Relaxed structures: Fm-3m MgO(100) on Fd-3m ZnGa2O4(100)

4 cells of MgO(100) on 1 of ZnGa2O4(100), with [01-1] along [011]; the film is strained by −0.6% and −0.6% in the plane and +0.6% along its normal. The learned potential PET-MAD placed the film on the substrate, for up to three pairs of terminations. DFT then relaxed up to 6 Å on each side of the interface, with the rest of the substrate held and the rest of the film rigid, and the same atoms of each slab alone.

The interface (18 Ga, 36 Mg, 72 O and 9 Zn atoms), relaxed in r2SCAN+rVV10:
135
Lattice="5.8848 0 0 0 5.8848 0 0 0 51.2" pbc="T T F"
O 1.43 2.676 6.623
O 4.224 3.878 6.643
Ga 5.842 3.439 6.986
Zn 2.922 2.997 7.679
O 0.058 4.543 8.732
O 5.827 1.24 8.781
O 2.95 1.308 8.905
Ga 4.431 5.833 8.929
Ga 1.42 0.058 8.984
O 2.896 4.616 8.987
Zn 0.006 2.873 9.91
O 1.605 0.027 10.917
Ga 2.963 1.48 10.942
O 4.273 5.873 10.889
O 1.61 2.937 11.039
O 4.279 2.945 11.036
Ga 2.927 4.418 10.96
Zn 5.872 0.001 12.025
O 2.942 1.605 12.937
O 2.942 4.279 12.937
Ga 1.471 2.942 13.032
Ga 4.414 2.942 13.032
O 0 1.605 13.127
O 0 4.279 13.127
Zn 2.942 0 14.072
O 1.337 2.942 15.017
O 4.548 2.942 15.017
Ga 0 1.471 15.112
Ga 0 4.414 15.112
O 1.337 0 15.207
O 4.548 0 15.207
Zn 2.942 2.942 16.153
O 0 1.337 17.098
O 0 4.548 17.098
Ga 1.471 0 17.193
Ga 4.414 0 17.193
O 2.942 1.337 17.288
O 2.942 4.548 17.288
Zn 0 2.942 18.233
O 1.605 0 19.178
O 4.279 0 19.178
Ga 2.942 1.471 19.273
Ga 2.942 4.414 19.273
O 1.605 2.942 19.369
O 4.279 2.942 19.369
Zn 0 0 20.285
O 2.934 1.6 21.278
Ga 4.411 2.942 21.337
O 2.934 4.285 21.278
O 0.03 1.612 21.388
Ga 1.482 2.942 21.356
O 0.031 4.273 21.388
Zn 2.94 0 22.48
Ga 5.826 1.433 23.324
O 4.579 2.942 23.293
Ga 5.826 4.451 23.325
O 4.641 0 23.384
O 1.245 2.942 23.382
O 1.288 0 23.753
Zn 2.925 2.942 24.498
Ga 2.266 0 25.507
O 3.226 1.476 25.564
O 3.227 4.409 25.564
O 1.585 0 27.303
Mg 3.252 1.553 27.595
Mg 3.252 4.332 27.595
O 4.652 0 27.784
Mg 0.206 1.495 27.774
O 1.683 2.942 27.77
O 4.701 2.942 27.795
Mg 0.206 4.39 27.774
Mg 4.632 0 29.823
O 3.16 1.457 29.834
Mg 1.721 2.942 29.822
Mg 4.642 2.942 29.845
O 3.16 4.428 29.834
Mg 1.723 0 29.933
O 0.26 1.447 29.856
O 0.26 4.437 29.856
O 4.649 2.942 31.949
O 1.71 0 31.981
O 4.647 0 31.961
Mg 0.235 1.472 31.96
Mg 3.18 1.474 31.962
O 1.708 2.942 31.962
Mg 0.235 4.413 31.96
Mg 3.18 4.41 31.962
Mg 1.706 0 34.071
Mg 4.648 0 34.071
O 0.235 1.471 34.071
O 3.177 1.471 34.071
Mg 1.706 2.942 34.071
Mg 4.648 2.942 34.071
O 0.235 4.413 34.071
O 3.177 4.413 34.071
O 1.706 0 36.175
O 4.648 0 36.175
Mg 0.235 1.471 36.175
Mg 3.177 1.471 36.175
O 1.706 2.942 36.175
O 4.648 2.942 36.175
Mg 0.235 4.413 36.175
Mg 3.177 4.413 36.175
Mg 1.706 0 38.279
Mg 4.648 0 38.279
O 0.235 1.471 38.279
O 3.177 1.471 38.279
Mg 1.706 2.942 38.279
Mg 4.648 2.942 38.279
O 0.235 4.413 38.279
O 3.177 4.413 38.279
O 1.704 0 40.368
O 4.647 0 40.368
Mg 0.233 1.471 40.386
Mg 3.175 1.471 40.386
O 1.704 2.942 40.368
O 4.647 2.942 40.368
Mg 0.233 4.413 40.386
Mg 3.175 4.413 40.386
Mg 1.704 0 42.486
Mg 4.646 0 42.486
O 0.232 1.47 42.467
O 3.174 1.47 42.467
Mg 1.704 2.942 42.486
Mg 4.646 2.942 42.486
O 0.232 4.413 42.467
O 3.174 4.413 42.467
O 1.704 0 44.595
O 4.646 0 44.595
Mg 0.232 1.471 44.581
Mg 3.174 1.471 44.581
O 1.704 2.942 44.595
O 4.646 2.942 44.595
Mg 0.232 4.413 44.581
Mg 3.174 4.413 44.581

The strained slab of Fm-3m MgO(100) alone (36 Mg and 36 O atoms), relaxed in r2SCAN+rVV10:
72
Lattice="5.8848 0 0 0 5.8848 0 0 0 30.24" pbc="T T F"
O 1.696 0 6.668
O 4.638 0 6.668
Mg 0.224 1.471 6.708
Mg 3.167 1.471 6.708
O 1.696 2.943 6.668
O 4.638 2.943 6.668
Mg 0.224 4.414 6.708
Mg 3.167 4.414 6.708
Mg 1.696 0 8.796
Mg 4.638 0 8.796
O 0.224 1.471 8.802
O 3.167 1.471 8.802
Mg 1.696 2.943 8.796
Mg 4.638 2.943 8.796
O 0.224 4.414 8.802
O 3.167 4.414 8.802
O 1.696 0 10.908
O 4.638 0 10.908
Mg 0.225 1.471 10.908
Mg 3.167 1.471 10.908
O 1.696 2.943 10.908
O 4.638 2.943 10.908
Mg 0.225 4.414 10.908
Mg 3.167 4.414 10.908
Mg 1.696 0 13.016
Mg 4.638 0 13.016
O 0.225 1.471 13.016
O 3.167 1.471 13.016
Mg 1.696 2.943 13.016
Mg 4.638 2.943 13.016
O 0.225 4.414 13.016
O 3.167 4.414 13.016
O 1.696 0 15.12
O 4.638 0 15.12
Mg 0.225 1.471 15.12
Mg 3.167 1.471 15.12
O 1.696 2.943 15.12
O 4.638 2.943 15.12
Mg 0.225 4.414 15.12
Mg 3.167 4.414 15.12
Mg 1.696 0 17.224
Mg 4.638 0 17.224
O 0.225 1.471 17.224
O 3.167 1.471 17.224
Mg 1.696 2.943 17.224
Mg 4.638 2.943 17.224
O 0.225 4.414 17.224
O 3.167 4.414 17.224
O 1.694 0 19.313
O 4.637 0 19.313
Mg 0.223 1.471 19.33
Mg 3.165 1.471 19.33
O 1.694 2.942 19.313
O 4.637 2.942 19.313
Mg 0.223 4.413 19.33
Mg 3.165 4.413 19.33
Mg 1.693 0 21.431
Mg 4.636 0 21.431
O 0.222 1.471 21.412
O 3.164 1.471 21.412
Mg 1.693 2.942 21.431
Mg 4.636 2.942 21.431
O 0.222 4.413 21.412
O 3.164 4.413 21.412
O 1.694 0 23.54
O 4.636 0 23.54
Mg 0.222 1.471 23.525
Mg 3.164 1.471 23.525
O 1.694 2.942 23.54
O 4.636 2.942 23.54
Mg 0.222 4.413 23.525
Mg 3.164 4.413 23.525

The interface (18 Ga, 36 Mg, 72 O and 9 Zn atoms), relaxed in r2SCAN+rVV10:
135
Lattice="5.8848 0 0 0 5.8848 0 0 0 51.2" pbc="T T F"
O 1.332 3.342 6.525
O 4.409 5.254 6.913
Ga 5.814 4.226 6.997
Zn 2.412 2.984 7.992
Ga 4.343 5.882 8.714
O 5.83 1.241 8.842
O 2.846 1.336 8.931
O 0.041 4.487 8.929
O 2.821 4.586 9.068
Ga 1.335 0.024 9.158
Zn 5.871 2.815 9.995
O 4.246 0.009 10.874
O 1.597 0.03 11.037
Ga 2.969 1.47 11.026
Ga 2.954 4.426 11.027
O 1.618 2.926 11.111
O 4.271 2.94 11.11
Zn 5.804 0 12.071
O 2.942 1.605 13.006
O 2.942 4.279 13.006
Ga 1.471 2.942 13.1
Ga 4.414 2.942 13.1
O 0 1.605 13.195
O 0 4.279 13.195
Zn 2.942 0 14.141
O 1.337 2.942 15.086
O 4.548 2.942 15.086
Ga 0 1.471 15.181
Ga 0 4.414 15.181
O 1.337 0 15.276
O 4.548 0 15.276
Zn 2.942 2.942 16.221
O 0 1.337 17.167
O 0 4.548 17.167
Ga 1.471 0 17.262
Ga 4.414 0 17.262
O 2.942 1.337 17.357
O 2.942 4.548 17.357
Zn 0 2.942 18.302
O 1.605 0 19.247
O 4.279 0 19.247
Ga 2.942 1.471 19.342
Ga 2.942 4.414 19.342
O 1.605 2.942 19.437
O 4.279 2.942 19.437
Zn 5.883 5.813 20.372
O 2.947 1.612 21.34
O 2.945 4.275 21.334
O 5.882 1.602 21.401
Ga 1.463 2.962 21.413
Ga 4.423 2.965 21.409
O 0 4.251 21.554
Zn 2.998 5.859 22.488
Ga 5.873 1.331 23.276
O 1.297 2.839 23.384
O 4.572 2.857 23.447
O 4.625 5.853 23.543
O 1.361 0.017 23.629
Ga 5.856 4.372 23.706
Zn 2.935 2.356 24.301
O 0.383 4.43 25.55
O 2.749 1.229 25.731
Ga 1.573 5.778 25.685
Mg 0.02 4.22 27.642
O 1.528 5.728 27.646
Mg 3.044 1.379 27.742
O 1.524 2.806 27.917
O 4.476 2.806 27.872
O 4.479 5.736 27.887
Mg 0.021 1.369 27.953
Mg 3.039 4.232 27.965
O 0.07 1.316 29.986
O 2.993 1.317 29.969
Mg 1.525 2.806 29.97
Mg 4.481 2.807 29.984
O 0.07 4.284 29.991
O 2.993 4.285 29.991
Mg 1.527 5.739 30.022
Mg 4.48 5.738 29.964
Mg 0.06 1.33 32.1
Mg 3.004 1.33 32.086
O 1.532 2.8 32.093
O 4.473 2.8 32.087
Mg 0.06 4.273 32.089
Mg 3.004 4.273 32.1
O 1.533 5.745 32.102
O 4.473 5.745 32.095
O 0.061 1.331 34.202
O 3.003 1.331 34.202
Mg 1.532 2.802 34.202
Mg 4.474 2.802 34.202
O 0.061 4.273 34.202
O 3.003 4.273 34.202
Mg 1.532 5.744 34.202
Mg 4.474 5.744 34.202
Mg 0.061 1.331 36.306
Mg 3.003 1.331 36.306
O 1.532 2.802 36.306
O 4.474 2.802 36.306
Mg 0.061 4.273 36.306
Mg 3.003 4.273 36.306
O 1.532 5.744 36.306
O 4.474 5.744 36.306
O 0.061 1.331 38.41
O 3.003 1.331 38.41
Mg 1.532 2.802 38.41
Mg 4.474 2.802 38.41
O 0.061 4.273 38.41
O 3.003 4.273 38.41
Mg 1.532 5.744 38.41
Mg 4.474 5.744 38.41
Mg 0.059 1.33 40.517
Mg 3.001 1.33 40.517
O 1.53 2.801 40.499
O 4.473 2.801 40.499
Mg 0.059 4.273 40.517
Mg 3.001 4.273 40.517
O 1.53 5.744 40.499
O 4.473 5.744 40.499
O 0.058 1.33 42.598
O 3 1.33 42.598
Mg 1.529 2.802 42.617
Mg 4.472 2.802 42.617
O 0.058 4.273 42.598
O 3 4.273 42.598
Mg 1.529 5.744 42.617
Mg 4.472 5.744 42.617
Mg 0.058 1.33 44.712
Mg 3 1.33 44.712
O 1.53 2.802 44.726
O 4.472 2.802 44.726
Mg 0.058 4.273 44.712
Mg 3 4.273 44.712
O 1.53 5.744 44.726
O 4.472 5.744 44.726
